Relaxed structures from a DFT study of these cases:
- bulk polar (Pca21) Hf0.5Zr0.5O2; ordered alloy, stress-free
- bulk fluorite-type CoSi2; stress-free
- a shorted capacitor of polar (Pca21) Hf0.5Zr0.5O2 (001) between Co-ended CoSi2(001) electrodes; 8 cation planes thick, ordered alloy, fluorite-type CoSi2 strained to fit the film, abrupt single-domain model

They can include metastable forms, forms that only their symmetry keeps from distorting, and reference structures, such as a clean host or a free molecule. Many lattices were held, and may come from another functional. Learned potentials proposed many of the starting structures, and made any amorphous part.

A periodic stack of film and electrode (16 Co, 16 Hf, 64 O, 24 Si and 16 Zr atoms), relaxed in r2SCAN+rVV10 with its third lattice vector free:
136
Lattice="5.2469 5.0351 0 -5.2438 5.0351 0 2.3642 2.6838 29.7305" pbc="T T T"
O -2.05 6.117 0.526
O 0.547 1.755 0.589
O 0.569 6.845 0.561
O -1.352 3.687 1.035
O -4.004 4.146 1.21
O 1.24 4.205 1.249
O 3.863 3.851 1.263
Hf 0.033 2.741 2.438
Zr -2.58 5.143 2.445
Hf 0.05 7.811 2.472
Zr 2.625 5.043 2.62
O 4.423 6.054 3.031
O 1.832 6.854 3.021
O 1.809 1.82 3.071
O -0.779 6.057 3.058
O -1.505 3.713 3.643
O 1.096 4.115 3.749
O 1.1 9.185 3.708
O 3.754 3.667 3.757
Hf -0.324 5.077 4.997
Hf 4.942 5.06 5.013
Zr 2.314 7.786 4.987
Zr 2.297 2.729 5.054
O 3.122 5.99 5.495
O 0.5 1.781 5.589
O -2.109 6 5.556
O 0.514 6.826 5.566
O -1.392 3.674 6.21
O 1.198 4.138 6.246
O 1.213 9.164 6.231
O -1.387 8.727 6.251
Hf 0.023 2.755 7.523
Zr -2.596 5.08 7.533
Zr 2.646 5.081 7.535
Hf 0.033 7.785 7.521
O -3.416 6.859 8.041
O 1.831 6.856 8.049
O -0.787 6.022 8.073
O 4.452 6.024 8.068
O -1.495 3.684 8.746
O 1.106 4.137 8.757
O -1.492 8.718 8.757
O 1.106 9.173 8.751
Zr 2.306 2.739 10.048
Hf -0.317 5.069 10.033
Hf 4.926 5.067 10.032
Zr 2.307 7.772 10.046
O -2.129 5.984 10.534
O 3.117 5.984 10.537
O 0.485 1.811 10.555
O 0.488 6.846 10.56
O -1.4 3.678 11.268
O 1.199 4.143 11.271
O -1.398 8.714 11.274
O 1.2 9.178 11.269
Hf 0.033 2.744 12.529
Hf 0.036 7.781 12.531
Zr -2.588 5.084 12.55
Zr 2.657 5.082 12.552
O -0.742 5.97 12.997
O 4.503 5.968 12.999
O -3.37 6.908 12.964
O 1.877 6.905 12.967
O 1.125 4.148 13.787
O -1.464 8.688 13.789
O 3.781 8.69 13.782
O 1.128 9.184 13.787
Zr 2.294 2.715 15.001
Hf -0.339 5.081 15.001
Hf 4.908 5.076 15.003
Zr 2.3 7.746 14.997
O -2.254 5.843 15.252
O 2.996 5.84 15.261
O 0.377 6.972 15.287
O 5.617 6.968 15.287
O 1.147 4.174 16.307
O -1.451 8.66 16.322
O 3.791 8.663 16.307
O 1.146 9.207 16.311
O -0.625 5.789 17.305
O 4.623 5.788 17.337
O -3.244 7.052 17.305
O 2.013 7.051 17.307
Hf 0.045 7.683 17.327
Hf 5.277 7.691 17.323
Zr 2.647 5.132 17.379
Zr 2.646 10.174 17.368
Co -0.249 5.071 19.047
Co 2.327 2.626 19.073
Co 5.007 5.116 19.09
Co 2.372 7.679 19.067
Si 1.034 3.855 20.427
Si 3.67 3.855 20.398
Si -1.587 6.37 20.366
Si 1.051 6.371 20.37
Si 3.661 6.388 20.422
Si 1.068 8.9 20.422
Si 3.692 8.888 20.419
Si 6.3 6.376 20.458
Co 2.336 5.153 21.818
Co -0.253 7.58 21.802
Co 2.416 10.181 21.843
Co 4.981 7.617 21.868
Si 3.621 3.817 23.066
Si 1.107 8.859 23.078
Si 1.046 3.876 23.184
Si 3.662 6.365 23.211
Si 3.693 8.902 23.239
Si 1.054 11.385 23.205
Si -1.553 6.382 23.26
Si 1.06 6.385 23.264
Co -0.274 9.908 24.545
Co 2.353 2.72 24.711
Co -0.212 5.082 24.691
Co 2.325 7.76 24.724
Si 3.541 6.236 25.689
Si 1.086 11.304 25.686
Si -1.508 6.456 25.855
Si 1.008 6.454 26.054
Si 3.688 3.906 26.278
Si 1.133 4.008 26.285
Si 1.066 8.922 26.296
Si 3.629 9.1 26.263
O 4.918 6.883 26.411
Co 2.425 5.422 27.415
Co 2.274 10.54 27.356
Co -0.249 7.551 27.512
Co 5.025 8.013 27.829
O -1.779 6.723 28.43
O 6.161 6.362 28.511
O 3.347 6.701 28.513
Zr -0.568 5.521 29.602
O 5.537 8.744 29.61
Zr 4.691 5.559 29.695
Hf 7.371 7.706 29.665
Hf 2.102 7.814 29.671
